Relaxed structures from a DFT study of interstitial Cl in amorphous InGaZnO4 (cooled at 3 K/ps)

They can include metastable forms and reference structures, such as a clean host or a free molecule. Learned potentials proposed many of the starting structures, and made any amorphous part.

A periodic cell (ClGa24In24O96Zn24, charge -1), relaxed in r2SCAN:
169
Lattice="12.8569 0 0 0 12.8569 0 0 0 12.8569" pbc="T T T"
O 3.841 12.646 0.086
In 7.944 2.916 0.227
Ga 9.667 7.316 0.159
O 9.889 9.123 0.185
Ga 2.539 1.207 0.292
Zn 2.374 11.178 0.43
O 1.135 12.755 0.436
Zn 10.2 0.03 0.582
O 6.668 9.293 0.691
O 6.418 4.467 0.818
Zn 12.829 6.928 0.831
O 3.926 7.14 0.874
Ga 4.651 4.063 1.031
O 8.03 6.827 0.974
O 0.192 8.848 1.036
Zn 4.366 9.039 1.011
In 5.517 0.552 1.115
O 4.136 2.228 1.197
Zn 0.348 3.692 1.209
O 10.992 6.794 1.443
Zn 7.517 10.97 1.355
O 1.042 5.468 1.476
In 11.133 10.133 1.483
O 9.197 3.87 1.635
O 7.132 1.672 1.736
O 1.505 2.175 1.673
O 9.269 11.633 1.791
O 11.245 0.905 2.022
O 2.824 10.244 2.086
Ga 6.826 8.121 2.176
Zn 10.431 2.598 2.349
O 6.008 11.77 2.276
In 0.345 0.331 2.354
In 7.86 5.211 2.454
O 3.943 4.583 2.629
O 12.779 11.096 2.702
Ga 11.102 5.612 2.833
O 5.084 8.8 2.809
In 1.214 9.178 2.831
O 11.835 3.9 2.887
In 4.232 6.757 3.019
In 2.998 2.646 3.101
O 6.371 6.532 3.129
Ga 1.32 5.797 3.223
O 8.098 8.97 3.192
O 3.473 0.188 3.33
In 4.407 10.982 3.287
Ga 7.396 2.197 3.448
O 2.253 7.367 3.412
O 10.856 9.369 3.428
Zn 9.562 12.705 3.385
O 9.509 6.013 3.716
O 9.165 1.777 3.799
O 12.511 6.411 3.817
O 7.073 3.922 3.954
Zn 9.697 7.99 3.957
O 1.703 4.212 4.125
O 0.869 1.306 4.263
O 6.325 1.229 4.583
Ga 7.663 10.025 4.595
In 11.852 10.652 4.659
Zn 12.758 3.739 4.812
O 8.411 11.719 4.766
O 10.986 12.575 4.779
Zn 6.164 5.352 4.943
O 5.893 10.647 4.907
O 0.567 9.075 4.952
O 4.284 5.974 5.109
In 2.591 0.266 5.152
O 3.661 2.527 5.154
O 3.297 10.677 5.259
O 0.773 11.838 5.345
Ga 12.428 0.644 5.476
Zn 9.688 2.479 5.471
Zn 3.056 4.454 5.509
Zn 9.563 5.82 5.722
Ga 5.402 2.287 5.774
O 11.716 2.406 5.756
In 12.641 7.122 5.804
O 10.592 7.48 5.822
Ga 1.622 10.295 5.915
In 6.641 12.352 5.865
O 8.267 9.019 6.016
O 5.451 8.239 6.086
O 7.566 6.184 6.157
O 0.061 5.083 6.294
Ga 4.647 9.871 6.309
Zn 9.704 12.113 6.389
O 9.473 4.076 6.487
O 5.778 3.911 6.555
Ga 4.141 6.907 6.751
O 11.066 10.651 6.754
Ga 7.049 7.826 6.868
O 3.069 8.473 6.919
O 9.564 1.202 7.048
Zn 10.001 9.003 6.984
O 5.862 1.031 7.088
O 2.814 0.253 7.176
O 2.99 5.174 7.334
O 12.347 0.305 7.377
In 7.664 4.5 7.493
O 8.016 11.849 7.465
O 0.939 10.263 7.631
O 5.277 11.065 7.553
In 11.267 2.265 7.844
O 0.502 7.389 7.838
Zn 4.461 3.97 8.048
Zn 1.326 0.931 8.147
In 0.988 4.944 8.146
O 5.384 6.503 8.077
Ga 12.294 11.382 8.13
Ga 1.747 8.654 8.194
In 7.894 0.959 8.337
In 4.476 0.269 8.534
O 0.425 2.675 8.506
O 7.391 8.478 8.563
O 10.241 8.304 8.747
O 7.51 2.921 8.779
O 3.888 2.3 8.932
O 8.623 5.716 8.909
In 6.97 10.643 8.914
Zn 11.879 7.436 9.307
Ga 8.733 7.463 9.388
O 1.002 12.365 9.476
O 12.382 5.589 9.562
O 6.369 12.743 9.56
O 10.478 2.953 9.66
O 2.509 9.342 9.663
O 11.473 11.18 9.736
O 5.163 4.472 9.908
Ga 5.2 6.334 9.884
Ga 2.206 11.113 10.041
O 1.81 4.449 10.104
Zn 9.457 4.519 10.149
O 8.84 0.535 10.209
O 3.775 12.021 10.196
Zn 6.638 3.294 10.426
O 5.65 9.958 10.499
In 0.481 2.577 10.64
O 3.626 6.966 10.638
O 8.362 10.42 10.552
In 3.516 3.359 10.708
Zn 4.061 8.833 10.725
Ga 10.175 1.594 10.885
O 11.957 8.482 10.915
O 11.94 1.132 11.045
In 10.335 9.824 10.953
Ga 7.252 0.305 11.148
Ga 0.464 5.39 11.127
O 6.301 7.045 11.146
O 8.89 7.724 11.2
O 7.997 4.275 11.442
In 12.66 12.1 11.355
O 2.279 1.883 11.471
In 7.21 8.966 11.588
O 1.312 10.656 11.644
Ga 4.853 11.421 11.617
O 6.487 1.882 11.78
Cl 10.647 5.505 11.888
Zn 0.647 8.86 11.891
O 1.249 6.829 12.012
O 0.081 3.902 12.163
Zn 7.101 5.794 12.323
Ga 3.083 6.362 12.333
O 3.846 9.997 12.33
O 3.638 4.586 12.428
O 6.492 12.04 12.402
O 9.515 1.605 12.584
O 11.154 11.402 12.575

A periodic cell (ClGa24In24O96Zn24, charge -1), relaxed in HSE06:
169
Lattice="12.8569 0 0 0 12.8569 0 0 0 12.8569" pbc="T T T"
O 3.856 12.669 0.108
In 7.927 2.905 0.219
Ga 9.675 7.316 0.156
O 9.935 9.113 0.166
Ga 2.552 1.222 0.326
Zn 2.382 11.203 0.45
O 1.161 12.778 0.48
Zn 10.216 0.041 0.584
O 6.696 9.286 0.679
O 6.419 4.47 0.8
Zn 12.831 6.924 0.817
O 3.913 7.148 0.872
Ga 4.66 4.068 1.028
O 8.044 6.826 0.964
O 0.196 8.841 1.04
Zn 4.336 9.042 1.01
In 5.489 0.529 1.203
O 4.135 2.237 1.249
Zn 0.342 3.695 1.204
Zn 7.524 10.977 1.34
O 10.998 6.766 1.426
O 1.017 5.464 1.498
In 11.142 10.144 1.469
O 9.157 3.846 1.638
O 7.103 1.676 1.737
O 1.511 2.198 1.697
O 9.282 11.639 1.785
O 11.258 0.926 2.015
O 2.828 10.228 2.091
Ga 6.822 8.134 2.172
O 6.014 11.73 2.289
In 0.336 0.335 2.357
Zn 10.422 2.608 2.365
In 7.851 5.222 2.43
O 3.936 4.62 2.608
O 12.78 11.096 2.691
Ga 11.104 5.626 2.841
O 5.084 8.806 2.803
In 1.214 9.183 2.823
O 11.814 3.912 2.914
In 4.227 6.773 3.011
In 2.976 2.734 3.098
O 6.359 6.541 3.096
Ga 1.307 5.815 3.233
O 8.078 8.974 3.209
In 4.414 10.946 3.311
O 3.542 0.099 3.369
Ga 7.412 2.224 3.435
O 2.25 7.374 3.392
O 10.852 9.388 3.407
Zn 9.558 12.702 3.389
O 9.498 6.032 3.685
O 9.167 1.779 3.806
O 12.504 6.41 3.844
O 7.056 3.944 3.919
Zn 9.697 8.008 3.937
O 1.694 4.239 4.143
O 0.88 1.272 4.254
O 6.365 1.254 4.589
Ga 7.651 10.024 4.613
In 11.858 10.649 4.639
Zn 12.735 3.768 4.835
O 8.41 11.713 4.771
O 10.997 12.565 4.774
Zn 6.157 5.359 4.933
O 0.561 9.072 4.936
O 5.894 10.661 4.941
In 2.597 0.246 5.132
O 3.673 2.54 5.105
O 4.278 5.994 5.111
O 3.296 10.641 5.278
O 0.776 11.824 5.335
Ga 12.44 0.627 5.471
Zn 9.712 2.453 5.494
Zn 3.069 4.462 5.515
Zn 9.521 5.834 5.683
Ga 5.398 2.284 5.76
O 11.742 2.388 5.788
In 12.621 7.12 5.824
O 10.583 7.479 5.803
In 6.653 12.374 5.846
Ga 1.615 10.28 5.905
O 8.256 9.019 6.026
O 5.441 8.252 6.108
O 7.539 6.191 6.162
O 0.06 5.093 6.319
Ga 4.644 9.879 6.341
O 9.428 4.085 6.424
Zn 9.697 12.097 6.385
O 5.771 3.902 6.546
O 11.06 10.634 6.733
Ga 4.139 6.915 6.755
Ga 7.038 7.831 6.876
O 3.064 8.461 6.95
Zn 9.994 8.982 6.983
O 2.833 0.286 7.149
O 5.84 1.014 7.064
O 9.582 1.182 7.07
O 2.978 5.141 7.343
O 12.364 0.274 7.373
In 7.667 4.492 7.471
O 7.994 11.857 7.461
O 0.938 10.271 7.62
O 5.26 11.049 7.599
O 0.479 7.429 7.825
In 11.3 2.19 7.872
Zn 4.469 3.96 8.056
O 5.358 6.5 8.084
Ga 12.279 11.349 8.098
Zn 1.341 0.899 8.151
In 0.993 4.901 8.152
Ga 1.736 8.669 8.203
In 7.9 0.95 8.344
In 4.483 0.263 8.529
O 0.43 2.643 8.538
O 7.383 8.475 8.567
O 7.492 2.908 8.736
O 10.227 8.269 8.74
O 8.604 5.704 8.901
In 6.963 10.648 8.923
O 3.911 2.286 8.955
Zn 11.882 7.43 9.301
Ga 8.716 7.449 9.389
O 1.022 12.369 9.504
O 10.463 2.926 9.636
O 12.422 5.59 9.55
O 6.373 12.749 9.555
O 2.482 9.356 9.68
O 11.464 11.174 9.708
O 5.158 4.474 9.917
Ga 5.192 6.332 9.887
O 1.816 4.42 10.108
Zn 9.474 4.517 10.132
Ga 2.219 11.126 10.083
O 8.826 0.539 10.216
O 3.791 12.027 10.206
Zn 6.668 3.321 10.398
O 5.661 9.966 10.516
O 8.37 10.387 10.536
In 0.502 2.549 10.666
In 3.527 3.352 10.711
O 3.638 6.984 10.654
Zn 4.056 8.859 10.72
Ga 10.167 1.593 10.886
O 11.974 8.516 10.881
In 10.334 9.812 10.94
O 11.935 1.126 11.036
Ga 7.228 0.337 11.149
Ga 0.48 5.371 11.121
O 6.31 7.037 11.131
O 8.882 7.714 11.201
In 12.633 12.084 11.312
O 8.029 4.269 11.44
O 2.295 1.902 11.509
In 7.207 8.952 11.576
Ga 4.865 11.438 11.632
O 1.301 10.682 11.668
O 6.491 1.92 11.751
Cl 10.676 5.54 11.848
Zn 0.639 8.874 11.899
O 1.252 6.808 12.012
O 0.069 3.891 12.153
Zn 7.131 5.793 12.305
Ga 3.089 6.36 12.332
O 3.849 10.023 12.33
O 3.646 4.585 12.426
O 6.487 12.073 12.409
O 9.506 1.605 12.578
O 11.162 11.408 12.566
